Relaxed structures from a DFT study of an adatom of Ru on free-standing monolayer 2H-MoS2

They can include metastable forms and reference structures, such as a clean host or a free molecule. Learned potentials proposed many of the starting structures, and made any amorphous part.

A slab (Mo36RuS72, charge +2, net moment 2 μB), relaxed in r2SCAN+rVV10:
109
Lattice="19.0338 0 0 -9.5169 16.4837 0 0 0 19" pbc="T T F"
S 0.001 1.833 7.309
S 3.174 1.832 7.284
S 6.343 1.834 7.27
S 9.517 1.834 7.26
S 12.691 1.834 7.267
S 15.862 1.832 7.282
S -1.587 4.577 7.278
S 1.589 4.577 7.279
S 4.76 4.575 7.27
S 7.931 4.578 7.26
S 11.103 4.579 7.259
S 14.275 4.576 7.268
S -3.173 7.324 7.262
S 0.001 7.321 7.265
S 3.174 7.324 7.263
S 6.347 7.324 7.26
S 9.517 7.325 7.258
S 12.688 7.325 7.259
S -4.76 10.072 7.262
S -1.587 10.072 7.26
S 1.587 10.072 7.26
S 4.761 10.071 7.261
S 7.934 10.073 7.267
S 11.101 10.074 7.267
S -6.346 12.82 7.278
S -3.176 12.823 7.265
S 0 12.822 7.26
S 3.176 12.822 7.264
S 6.347 12.819 7.276
S 9.518 12.82 7.281
S -7.928 15.567 7.308
S -4.758 15.57 7.279
S -1.587 15.57 7.263
S 1.586 15.57 7.261
S 4.759 15.57 7.276
S 7.93 15.567 7.307
Mo 0 -0.001 8.849
Mo 3.19 0.008 8.849
Mo 6.352 0.003 8.825
Mo 9.517 0.002 8.815
Mo 12.682 0.002 8.822
Mo 15.844 0.008 8.847
Mo 4.764 2.75 8.834
Mo 7.934 2.75 8.818
Mo 11.101 2.75 8.816
Mo 14.271 2.75 8.831
Mo 1.602 2.758 8.85
Mo 17.432 2.757 8.849
Mo 0 5.497 8.83
Mo 3.179 5.499 8.825
Mo 6.349 5.495 8.818
Mo 9.517 5.494 8.814
Mo 12.686 5.495 8.816
Mo 15.856 5.5 8.823
Mo -1.587 8.242 8.816
Mo 1.588 8.242 8.817
Mo 4.761 8.24 8.815
Mo 7.933 8.238 8.816
Mo 11.103 8.238 8.816
Mo 14.274 8.24 8.815
Mo -3.172 10.988 8.816
Mo 0 10.989 8.813
Mo 3.173 10.987 8.815
Mo 6.343 10.981 8.822
Mo 9.517 10.983 8.83
Mo 12.691 10.981 8.823
Mo -4.756 13.735 8.83
Mo -1.585 13.737 8.816
Mo 1.586 13.737 8.815
Mo 4.756 13.734 8.827
Mo 7.93 13.717 8.846
Mo 11.105 13.717 8.848
S 3.189 1.841 10.4
S 6.358 1.835 10.38
S 9.518 1.833 10.372
S 12.677 1.834 10.377
S 15.844 1.841 10.398
S 0 1.883 10.408
S -1.597 4.603 10.387
S 1.598 4.604 10.388
S 4.768 4.588 10.38
S 7.935 4.581 10.371
S 11.1 4.581 10.37
S 14.266 4.588 10.378
S -3.176 7.333 10.373
S 0 7.335 10.376
S 3.176 7.334 10.374
S 6.347 7.326 10.371
S 9.518 7.322 10.37
S 12.688 7.325 10.37
S -4.754 10.066 10.373
S -1.585 10.074 10.369
S 1.586 10.074 10.369
S 4.755 10.067 10.372
S 7.928 10.061 10.377
S 11.107 10.061 10.377
S -6.328 12.798 10.387
S -3.164 12.816 10.375
S 0.001 12.819 10.369
S 3.165 12.816 10.374
S 6.329 12.798 10.385
S 9.517 12.801 10.397
S -7.886 15.541 10.407
S 7.885 15.541 10.405
S -4.731 15.564 10.388
S -1.577 15.567 10.374
S 1.579 15.567 10.372
S 4.732 15.564 10.385
Ru 9.515 16.482 11.742

A slab (Mo36RuS72, charge +2, net moment 4 μB), relaxed in r2SCAN+rVV10:
109
Lattice="19.0338 0 0 -9.5169 16.4837 0 0 0 19" pbc="T T F"
S 6.34 1.833 7.247
S 9.517 1.836 7.239
S 12.694 1.833 7.247
S 7.932 4.578 7.241
S 11.102 4.578 7.241
S 14.276 4.577 7.25
S -3.175 7.321 7.243
S 0.001 7.32 7.247
S 3.176 7.322 7.244
S 6.346 7.324 7.244
S 9.517 7.328 7.243
S 12.688 7.323 7.243
S -4.762 10.074 7.244
S -1.586 10.07 7.24
S 1.588 10.07 7.241
S 4.763 10.074 7.246
S -3.18 12.822 7.244
S 0.001 12.824 7.237
S 3.181 12.822 7.245
S -1.585 15.57 7.24
S 1.587 15.57 7.24
S 0 1.833 7.289
S 3.174 1.831 7.262
S 15.86 1.83 7.263
S -1.586 4.573 7.26
S 1.587 4.573 7.26
S 4.759 4.577 7.25
S 7.936 10.073 7.253
S 11.097 10.073 7.252
S -6.35 12.819 7.259
S 6.351 12.819 7.261
S 9.517 12.823 7.268
S -7.932 15.564 7.286
S -4.762 15.573 7.255
S 4.762 15.573 7.256
S 7.932 15.564 7.287
Mo 0 -0.001 8.827
Mo 3.183 0.007 8.828
Mo 6.354 0 8.802
Mo 9.517 0.007 8.794
Mo 12.681 0 8.803
Mo 15.851 0.007 8.829
Mo 7.929 2.747 8.798
Mo 11.105 2.747 8.798
Mo 1.605 2.752 8.832
Mo 4.764 2.753 8.814
Mo 14.271 2.753 8.814
Mo 17.429 2.752 8.833
Mo -3.174 5.496 8.807
Mo 0 5.498 8.812
Mo 3.175 5.496 8.808
Mo 6.352 5.492 8.801
Mo 9.517 5.498 8.797
Mo 12.682 5.492 8.8
Mo -4.76 8.244 8.798
Mo -1.591 8.238 8.798
Mo 1.592 8.238 8.799
Mo 4.76 8.244 8.8
Mo 7.928 8.236 8.802
Mo 11.106 8.236 8.801
Mo -3.169 10.985 8.796
Mo 0 10.994 8.792
Mo 3.169 10.985 8.798
Mo 6.349 10.98 8.809
Mo 9.517 10.986 8.818
Mo 12.686 10.98 8.807
Mo -4.758 13.741 8.809
Mo -1.589 13.735 8.794
Mo 1.59 13.735 8.795
Mo 4.759 13.741 8.811
Mo 7.929 13.719 8.835
Mo 11.106 13.719 8.834
S -1.583 10.074 10.35
S 0 12.822 10.349
S 3.192 1.838 10.382
S 6.356 1.832 10.361
S 9.517 1.834 10.353
S 12.678 1.832 10.362
S 15.843 1.838 10.383
S 0 1.879 10.395
S -1.595 4.599 10.372
S 1.596 4.598 10.372
S 4.767 4.588 10.363
S 7.936 4.577 10.355
S 11.098 4.578 10.354
S 14.267 4.588 10.363
S -3.176 7.331 10.357
S 0 7.334 10.357
S 3.176 7.331 10.358
S 6.345 7.323 10.356
S 9.518 7.322 10.356
S 12.69 7.323 10.355
S -4.753 10.069 10.355
S 1.583 10.074 10.35
S 4.753 10.069 10.357
S 7.929 10.059 10.365
S 11.106 10.059 10.364
S -6.326 12.801 10.371
S -3.167 12.818 10.354
S 3.167 12.818 10.356
S 6.328 12.801 10.373
S 9.518 12.802 10.385
S -7.888 15.548 10.399
S 7.889 15.548 10.4
S -4.733 15.568 10.369
S -1.577 15.566 10.352
S 1.578 15.566 10.353
S 4.734 15.568 10.37
Ru 0.002 0.007 11.763

A slab (Mo36RuS72, charge +2), relaxed in r2SCAN+rVV10:
109
Lattice="19.0338 0 0 -9.5169 16.4837 0 0 0 19" pbc="T T F"
S 0.001 1.83 7.333
S 3.18 1.829 7.318
S 6.343 1.834 7.304
S 9.515 1.832 7.29
S 12.687 1.832 7.299
S 15.856 1.835 7.306
S -1.586 4.566 7.328
S 1.592 4.561 7.333
S 4.76 4.579 7.306
S 7.929 4.58 7.289
S 11.1 4.58 7.286
S 14.273 4.58 7.299
S -3.172 7.325 7.299
S 0.003 7.313 7.313
S 3.174 7.322 7.306
S 6.344 7.326 7.297
S 9.515 7.327 7.29
S 12.688 7.328 7.29
S -4.762 10.078 7.3
S -1.587 10.073 7.302
S 1.589 10.071 7.305
S 4.763 10.074 7.306
S 7.932 10.072 7.306
S 11.1 10.074 7.305
S -6.361 12.832 7.328
S -3.184 12.827 7.31
S 0 12.821 7.302
S 3.184 12.824 7.313
S 6.362 12.824 7.333
S 9.523 12.816 7.319
S -4.777 15.577 7.328
S -1.592 15.569 7.3
S 1.587 15.568 7.299
S 4.77 15.574 7.328
S 7.933 15.568 7.333
S -7.934 15.569 7.353
Mo 19.027 0.004 8.843
Mo 11.097 2.752 8.848
Mo 9.516 5.495 8.846
Mo 12.682 5.497 8.848
Mo 3.168 0.025 8.907
Mo 6.35 0.007 8.866
Mo 9.515 0.003 8.852
Mo 12.681 0.005 8.863
Mo 15.859 0.041 8.896
Mo 1.629 2.722 8.898
Mo 17.411 2.729 8.896
Mo 4.769 2.754 8.874
Mo 7.935 2.752 8.851
Mo 14.262 2.755 8.865
Mo 0.002 5.489 8.881
Mo 3.181 5.497 8.87
Mo 6.35 5.496 8.855
Mo 15.853 5.499 8.863
Mo -1.588 8.239 8.86
Mo 1.589 8.239 8.863
Mo 4.762 8.24 8.86
Mo 7.933 8.236 8.855
Mo 11.101 8.236 8.851
Mo 14.272 8.241 8.852
Mo -3.176 10.989 8.859
Mo 0 10.989 8.858
Mo 3.176 10.988 8.863
Mo 6.347 10.98 8.871
Mo 9.516 10.976 8.874
Mo 12.686 10.981 8.866
Mo -4.763 13.739 8.878
Mo -1.588 13.739 8.859
Mo 1.587 13.739 8.86
Mo 4.764 13.738 8.881
Mo 7.973 13.712 8.899
Mo 11.079 13.728 8.908
S -0.007 1.838 10.44
S 6.366 1.839 10.419
S 9.517 1.835 10.407
S 12.668 1.84 10.415
S 15.817 1.857 10.45
S -1.604 4.594 10.426
S 1.602 4.588 10.431
S 4.776 4.591 10.424
S 7.938 4.581 10.408
S 11.097 4.582 10.405
S 14.257 4.593 10.415
S -3.18 7.333 10.415
S -0.001 7.332 10.423
S 3.178 7.332 10.422
S 6.35 7.323 10.414
S 9.518 7.318 10.409
S 12.686 7.324 10.407
S -4.756 10.066 10.416
S -1.587 10.073 10.414
S 1.586 10.073 10.417
S 4.756 10.065 10.422
S 7.929 10.052 10.424
S 11.107 10.051 10.42
S -6.337 12.795 10.435
S -3.168 12.818 10.421
S -0.001 12.821 10.414
S 3.166 12.818 10.423
S 6.344 12.803 10.431
S -4.733 15.575 10.434
S -1.579 15.57 10.415
S 1.576 15.57 10.415
S 4.736 15.576 10.426
S 7.923 15.573 10.437
S 3.214 1.848 10.459
S 9.523 12.776 10.459
S -7.813 15.5 10.578
Ru -9.505 16.476 11.714

A slab (Mo36RuS72, net moment 2 μB), relaxed in r2SCAN+rVV10:
109
Lattice="19.0338 0 0 -9.5169 16.4837 0 0 0 19" pbc="T T F"
S 6.341 1.832 7.332
S 9.518 1.832 7.324
S 12.694 1.832 7.332
S -1.583 4.568 7.344
S 1.584 4.568 7.344
S 4.758 4.574 7.332
S 7.931 4.578 7.323
S 11.104 4.578 7.323
S 14.277 4.574 7.332
S -3.171 7.324 7.324
S 0.001 7.319 7.33
S 3.172 7.324 7.324
S 6.346 7.326 7.324
S 9.518 7.326 7.324
S 12.689 7.325 7.324
S -4.759 10.075 7.324
S -1.586 10.073 7.323
S 1.587 10.073 7.323
S 4.76 10.075 7.325
S 7.935 10.076 7.332
S 11.1 10.076 7.332
S -6.352 12.828 7.344
S -3.178 12.824 7.33
S 0.001 12.821 7.323
S 3.179 12.824 7.33
S 6.353 12.828 7.344
S -4.769 15.571 7.344
S -1.587 15.567 7.324
S 1.588 15.567 7.324
S 4.769 15.57 7.344
S 0.001 1.797 7.404
S 3.172 1.83 7.35
S 15.864 1.83 7.351
S 9.517 12.822 7.351
S -7.96 15.585 7.405
S 7.96 15.584 7.405
Mo 3.185 0.019 8.918
Mo 6.351 0 8.886
Mo 9.517 -0.001 8.879
Mo 12.683 0 8.887
Mo 15.85 0.019 8.918
Mo 1.61 2.748 8.917
Mo 7.933 2.748 8.881
Mo 11.102 2.748 8.881
Mo 14.271 2.75 8.899
Mo 17.425 2.748 8.918
Mo 4.764 2.75 8.899
Mo -3.175 5.499 8.887
Mo 0.001 5.495 8.896
Mo 3.176 5.5 8.887
Mo 6.347 5.495 8.881
Mo 9.518 5.494 8.879
Mo 12.688 5.495 8.881
Mo -4.757 8.242 8.879
Mo -1.586 8.242 8.881
Mo 1.587 8.243 8.881
Mo 4.759 8.242 8.879
Mo 7.931 8.239 8.881
Mo 11.104 8.239 8.881
Mo -6.341 10.983 8.887
Mo -3.171 10.988 8.881
Mo 0.001 10.989 8.879
Mo 3.172 10.988 8.881
Mo 6.342 10.983 8.887
Mo 9.517 10.983 8.899
Mo -4.757 13.736 8.896
Mo -1.585 13.736 8.881
Mo 1.586 13.736 8.881
Mo 4.758 13.736 8.897
Mo 7.942 13.716 8.918
Mo 11.093 13.716 8.918
Mo 0 0 8.975
S 6.357 1.832 10.444
S 9.517 1.831 10.435
S 12.678 1.832 10.444
S 4.766 4.588 10.444
S 7.934 4.58 10.436
S 11.101 4.58 10.436
S 14.269 4.588 10.444
S -3.173 7.332 10.438
S 0.001 7.334 10.441
S 3.175 7.333 10.438
S 6.345 7.326 10.436
S 9.517 7.323 10.436
S 12.69 7.326 10.436
S -4.753 10.068 10.438
S -1.584 10.074 10.436
S 1.585 10.074 10.436
S 4.754 10.068 10.438
S 7.927 10.062 10.444
S 11.109 10.062 10.444
S -3.165 12.816 10.441
S 0 12.819 10.436
S 3.166 12.816 10.441
S -1.579 15.566 10.438
S 1.58 15.566 10.438
S 3.191 1.842 10.475
S 15.844 1.841 10.476
S -1.598 4.6 10.453
S 1.599 4.6 10.453
S -6.331 12.799 10.453
S 6.333 12.799 10.453
S 9.518 12.8 10.476
S -4.733 15.568 10.453
S 4.734 15.567 10.453
S 0.001 1.948 10.563
S -7.829 15.509 10.563
S 7.83 15.509 10.563
Ru 0 0 11.677

A slab (Mo36RuS72, charge +1, net moment 3 μB), relaxed in r2SCAN+rVV10:
109
Lattice="19.0338 0 0 -9.5169 16.4837 0 0 0 19" pbc="T T F"
S 0.001 1.835 7.293
S 3.175 1.831 7.275
S 6.343 1.833 7.263
S 9.517 1.833 7.255
S 12.691 1.833 7.261
S 15.86 1.832 7.273
S -1.588 4.578 7.269
S 1.589 4.577 7.27
S 4.76 4.575 7.262
S 7.932 4.578 7.253
S 11.103 4.579 7.253
S 14.275 4.576 7.261
S -3.174 7.325 7.256
S 0 7.321 7.259
S 3.174 7.324 7.256
S 6.347 7.324 7.254
S 9.517 7.325 7.253
S 12.688 7.325 7.254
S -4.76 10.073 7.257
S -1.587 10.073 7.254
S 1.587 10.072 7.253
S 4.761 10.072 7.256
S 7.934 10.073 7.262
S 11.101 10.074 7.263
S -6.345 12.819 7.271
S -3.176 12.823 7.261
S 0 12.822 7.254
S 3.176 12.823 7.259
S 6.346 12.819 7.269
S 9.518 12.818 7.274
S -7.927 15.565 7.294
S -4.758 15.57 7.272
S -1.586 15.569 7.257
S 1.587 15.569 7.256
S 4.759 15.57 7.27
S 7.928 15.565 7.293
Mo 0 -0.001 8.829
Mo 3.187 0.009 8.842
Mo 6.352 0.002 8.82
Mo 9.518 0.001 8.812
Mo 12.684 0.002 8.818
Mo 15.847 0.009 8.839
Mo 4.764 2.75 8.827
Mo 7.934 2.749 8.813
Mo 11.102 2.749 8.812
Mo 1.603 2.755 8.84
Mo 14.271 2.75 8.825
Mo 17.433 2.756 8.838
Mo 0.001 5.496 8.823
Mo 3.178 5.499 8.819
Mo 6.348 5.495 8.812
Mo 9.517 5.494 8.809
Mo 12.686 5.495 8.812
Mo 15.857 5.499 8.818
Mo -1.587 8.242 8.812
Mo 1.588 8.242 8.811
Mo 4.761 8.24 8.811
Mo 7.932 8.238 8.812
Mo 11.102 8.238 8.813
Mo 14.274 8.241 8.811
Mo -3.172 10.988 8.813
Mo 0.001 10.989 8.809
Mo 3.173 10.988 8.811
Mo 6.343 10.982 8.818
Mo 9.517 10.982 8.827
Mo 12.691 10.982 8.82
Mo -4.756 13.735 8.826
Mo -1.585 13.737 8.813
Mo 1.586 13.737 8.812
Mo 4.757 13.735 8.823
Mo 7.931 13.718 8.839
Mo 11.103 13.718 8.84
S 3.188 1.841 10.393
S 6.357 1.835 10.376
S 9.518 1.833 10.368
S 12.679 1.834 10.375
S 15.847 1.841 10.391
S -0.001 1.876 10.399
S -1.596 4.6 10.382
S 1.596 4.599 10.382
S 4.768 4.588 10.375
S 7.935 4.58 10.368
S 11.1 4.58 10.368
S 14.267 4.587 10.374
S -3.175 7.332 10.37
S 0 7.333 10.371
S 3.175 7.332 10.37
S 6.346 7.325 10.368
S 9.517 7.321 10.368
S 12.688 7.325 10.368
S -4.754 10.067 10.371
S -1.584 10.073 10.367
S 1.586 10.073 10.366
S 4.754 10.067 10.37
S 7.928 10.061 10.375
S 11.106 10.061 10.376
S -6.331 12.801 10.384
S -3.165 12.816 10.373
S 0.001 12.819 10.367
S 3.167 12.817 10.371
S 6.332 12.801 10.382
S 9.517 12.803 10.392
S -7.893 15.544 10.401
S 7.891 15.544 10.4
S -4.735 15.566 10.385
S -1.578 15.567 10.371
S 1.58 15.567 10.37
S 4.736 15.565 10.382
Ru 19.03 0 11.747

A slab (Mo36RuS72, charge +1, net moment 1 μB), relaxed in r2SCAN+rVV10:
109
Lattice="19.0338 0 0 -9.5169 16.4837 0 0 0 19" pbc="T T F"
S -0.003 1.834 7.344
S 3.17 1.835 7.307
S 6.344 1.833 7.287
S 9.518 1.832 7.287
S 12.693 1.834 7.307
S 15.866 1.835 7.344
S -1.586 4.574 7.343
S 1.587 4.578 7.313
S 4.756 4.581 7.295
S 7.931 4.581 7.285
S 11.106 4.58 7.295
S 14.274 4.579 7.311
S -3.173 7.323 7.306
S 0.001 7.321 7.309
S 3.173 7.322 7.297
S 6.344 7.326 7.285
S 9.517 7.326 7.284
S 12.689 7.323 7.294
S -4.759 10.071 7.287
S -1.585 10.067 7.292
S 1.588 10.071 7.29
S 4.76 10.072 7.287
S 7.93 10.073 7.285
S 11.101 10.072 7.285
S -6.346 12.819 7.286
S -3.172 12.819 7.284
S 0.003 12.819 7.285
S 3.176 12.82 7.289
S 6.348 12.822 7.296
S 9.514 12.822 7.295
S -7.934 15.568 7.306
S -4.764 15.571 7.291
S -1.585 15.569 7.284
S 1.593 15.571 7.292
S 4.764 15.569 7.308
S 7.931 15.568 7.312
Mo 6.346 0 8.842
Mo 9.517 0 8.843
Mo 7.931 2.748 8.842
Mo 6.348 5.497 8.844
Mo 9.515 5.497 8.843
Mo 4.762 8.242 8.845
Mo 7.931 8.242 8.84
Mo 11.1 8.242 8.843
Mo -6.345 10.988 8.841
Mo -3.172 10.989 8.843
Mo 0.002 10.99 8.844
Mo 3.174 10.988 8.844
Mo 6.346 10.986 8.845
Mo 9.516 10.985 8.844
Mo -4.758 13.735 8.842
Mo -1.585 13.736 8.839
Mo 1.588 13.735 8.844
Mo 3.174 -0.001 8.859
Mo 12.689 -0.001 8.86
Mo -1.586 2.748 8.89
Mo 4.767 2.749 8.851
Mo 11.096 2.749 8.851
Mo 1.603 2.76 8.881
Mo 14.26 2.761 8.879
Mo 0.018 5.501 8.882
Mo 3.178 5.497 8.863
Mo 12.683 5.498 8.861
Mo 15.841 5.501 8.878
Mo -1.586 8.244 8.86
Mo 1.592 8.246 8.854
Mo 14.27 8.247 8.851
Mo 4.757 13.729 8.853
Mo 7.931 13.731 8.862
Mo 11.106 13.728 8.851
Mo 6.35 16.465 8.881
Mo 9.514 16.463 8.879
S 3.201 1.829 10.418
S 6.353 1.829 10.402
S 9.509 1.829 10.402
S 12.663 1.83 10.418
S 1.605 4.588 10.434
S 4.774 4.581 10.409
S 7.932 4.58 10.399
S 11.089 4.582 10.407
S 14.255 4.59 10.433
S 3.182 7.335 10.41
S 6.349 7.328 10.4
S 9.514 7.328 10.399
S 12.679 7.337 10.407
S -3.185 7.35 10.418
S 0.011 7.35 10.419
S -4.761 10.081 10.401
S -1.586 10.083 10.405
S 1.589 10.081 10.404
S 4.76 10.072 10.401
S 7.931 10.068 10.4
S 11.102 10.072 10.398
S -6.338 12.813 10.401
S -3.17 12.821 10.397
S -0.001 12.822 10.398
S 3.168 12.815 10.404
S 6.342 12.807 10.409
S 9.522 12.806 10.408
S -7.915 15.544 10.417
S 4.745 15.546 10.419
S 7.932 15.547 10.434
S -4.75 15.562 10.403
S -1.586 15.566 10.397
S 1.579 15.564 10.405
S 0.054 1.799 10.454
S 15.808 1.801 10.459
S -1.588 4.643 10.458
Ru -1.581 2.748 11.716

A slab (Mo36RuS72, charge +1, net moment 3 μB), relaxed in HSE06:
109
Lattice="18.902 0 0 -9.451 16.3696 0 0 0 19" pbc="T T F"
S 3.152 1.82 7.237
S 6.299 1.821 7.226
S 9.451 1.821 7.219
S 12.602 1.821 7.226
S 15.749 1.82 7.237
S -1.578 4.546 7.233
S 1.577 4.546 7.233
S 4.727 4.545 7.226
S 7.876 4.547 7.219
S 11.025 4.547 7.219
S 14.175 4.545 7.226
S -3.152 7.275 7.22
S 0 7.272 7.223
S 3.152 7.275 7.22
S 6.302 7.274 7.219
S 9.451 7.275 7.219
S 12.599 7.274 7.219
S -4.727 10.003 7.22
S -1.576 10.003 7.218
S 1.576 10.003 7.218
S 4.727 10.003 7.22
S 7.878 10.003 7.226
S 11.024 10.003 7.226
S -6.303 12.73 7.233
S -3.154 12.734 7.223
S 0 12.733 7.218
S 3.153 12.734 7.223
S 6.303 12.73 7.233
S 9.451 12.729 7.237
S -4.725 15.463 7.233
S -1.575 15.462 7.22
S 1.575 15.462 7.22
S 4.725 15.463 7.233
S 0 1.822 7.257
S -7.874 15.459 7.257
S 7.873 15.459 7.257
Mo 0 0 8.792
Mo 3.165 0.008 8.794
Mo 6.307 0.001 8.774
Mo 9.451 0.001 8.768
Mo 12.595 0.001 8.774
Mo 15.736 0.008 8.794
Mo 1.59 2.737 8.794
Mo 4.73 2.731 8.782
Mo 7.878 2.73 8.769
Mo 11.024 2.73 8.769
Mo 14.171 2.731 8.781
Mo 17.312 2.737 8.794
Mo 0 5.458 8.778
Mo 3.154 5.461 8.774
Mo 6.303 5.457 8.77
Mo 9.451 5.456 8.767
Mo 12.598 5.457 8.769
Mo 15.747 5.461 8.774
Mo -1.576 8.185 8.768
Mo 1.576 8.185 8.768
Mo 4.727 8.184 8.768
Mo 7.876 8.182 8.769
Mo 11.025 8.182 8.769
Mo 14.175 8.184 8.768
Mo -3.151 10.912 8.768
Mo 0 10.913 8.766
Mo 3.15 10.912 8.768
Mo 6.299 10.907 8.774
Mo 9.451 10.907 8.781
Mo 12.603 10.907 8.774
Mo -4.724 13.64 8.778
Mo -1.574 13.642 8.768
Mo 1.574 13.642 8.768
Mo 4.724 13.64 8.778
Mo 7.876 13.624 8.794
Mo 11.026 13.624 8.794
S 3.165 1.828 10.338
S 6.311 1.821 10.323
S 9.451 1.82 10.317
S 12.59 1.821 10.323
S 15.735 1.828 10.338
S 0 1.865 10.342
S 7.879 4.549 10.317
S 11.023 4.549 10.317
S -1.585 4.568 10.329
S 1.584 4.567 10.329
S 4.733 4.555 10.323
S 14.168 4.555 10.323
S -3.153 7.281 10.318
S 0 7.282 10.319
S 3.152 7.282 10.318
S 6.301 7.275 10.317
S 9.451 7.272 10.317
S 12.6 7.275 10.317
S -4.722 9.998 10.318
S -1.574 10.004 10.315
S 1.574 10.004 10.315
S 4.721 9.998 10.318
S 7.872 9.993 10.323
S 11.029 9.993 10.323
S -6.288 12.713 10.329
S -3.145 12.728 10.319
S 0 12.73 10.315
S 3.144 12.728 10.319
S 6.287 12.713 10.329
S 9.451 12.713 10.338
S -7.836 15.437 10.342
S 7.836 15.437 10.342
S -4.704 15.458 10.329
S -1.569 15.459 10.318
S 1.568 15.459 10.318
S 4.703 15.458 10.329
Ru 0.001 0 11.782

A slab (Mo36RuS72, net moment 2 μB), relaxed in HSE06:
109
Lattice="18.902 0 0 -9.451 16.3696 0 0 0 19" pbc="T T F"
S 3.147 1.816 7.344
S 6.296 1.819 7.321
S 9.451 1.819 7.311
S 12.607 1.819 7.321
S 15.756 1.817 7.344
S -1.572 4.534 7.335
S 1.573 4.534 7.335
S 4.724 4.542 7.321
S 7.875 4.546 7.311
S 11.027 4.546 7.311
S 14.179 4.542 7.321
S -3.149 7.273 7.312
S 0 7.267 7.318
S 3.15 7.273 7.312
S 6.301 7.275 7.311
S 9.451 7.276 7.311
S 12.601 7.275 7.311
S -4.727 10.005 7.312
S -1.576 10.003 7.31
S 1.576 10.003 7.31
S 4.727 10.005 7.312
S 7.879 10.008 7.321
S 11.023 10.008 7.321
S -6.31 12.74 7.335
S -3.158 12.736 7.318
S 0 12.732 7.31
S 3.158 12.736 7.318
S 6.31 12.74 7.335
S 9.451 12.736 7.345
S -4.738 15.464 7.335
S -1.578 15.46 7.312
S 1.578 15.46 7.312
S 4.738 15.464 7.335
S 0 1.778 7.404
S -7.911 15.48 7.405
S 7.911 15.48 7.404
Mo 3.164 0.018 8.904
Mo 6.307 0 8.868
Mo 9.451 -0.001 8.858
Mo 12.595 0 8.868
Mo 15.738 0.018 8.904
Mo 1.598 2.731 8.904
Mo 4.731 2.731 8.88
Mo 7.878 2.729 8.861
Mo 11.024 2.729 8.861
Mo 14.171 2.731 8.88
Mo 17.305 2.731 8.904
Mo -3.153 5.462 8.868
Mo 0 5.457 8.878
Mo 3.154 5.462 8.867
Mo 6.303 5.457 8.861
Mo 9.451 5.456 8.858
Mo 12.6 5.457 8.861
Mo -4.725 8.185 8.858
Mo -1.575 8.186 8.86
Mo 1.575 8.186 8.86
Mo 4.725 8.185 8.858
Mo 7.876 8.182 8.861
Mo 11.026 8.182 8.861
Mo -6.298 10.907 8.868
Mo -3.149 10.912 8.86
Mo 0 10.913 8.857
Mo 3.15 10.912 8.86
Mo 6.298 10.907 8.868
Mo 9.451 10.907 8.881
Mo -4.725 13.641 8.878
Mo -1.574 13.641 8.86
Mo 1.574 13.641 8.86
Mo 4.725 13.641 8.878
Mo 7.885 13.621 8.904
Mo 11.018 13.621 8.904
Mo 0 0 8.981
S 6.314 1.82 10.416
S 9.451 1.818 10.407
S 12.589 1.82 10.416
S 7.879 4.548 10.407
S 11.024 4.548 10.407
S -1.587 4.571 10.428
S 1.588 4.571 10.428
S 4.733 4.558 10.416
S 14.169 4.557 10.416
S -3.152 7.283 10.409
S 0 7.285 10.412
S 3.152 7.283 10.409
S 6.3 7.275 10.407
S 9.451 7.272 10.407
S 12.602 7.275 10.407
S -4.72 9.998 10.409
S -1.573 10.004 10.406
S 1.574 10.004 10.406
S 4.72 9.998 10.409
S 7.871 9.992 10.416
S 11.032 9.992 10.417
S -6.286 12.709 10.429
S -3.142 12.727 10.413
S 0 12.73 10.406
S 3.142 12.727 10.412
S 6.286 12.709 10.428
S -4.698 15.459 10.428
S -1.568 15.458 10.409
S 1.568 15.458 10.409
S 4.698 15.459 10.428
S 3.17 1.83 10.451
S 15.732 1.83 10.45
S 0 1.937 10.533
S 9.451 12.709 10.451
S -7.772 15.4 10.535
S 7.773 15.401 10.534
Ru 0 -0.001 11.69
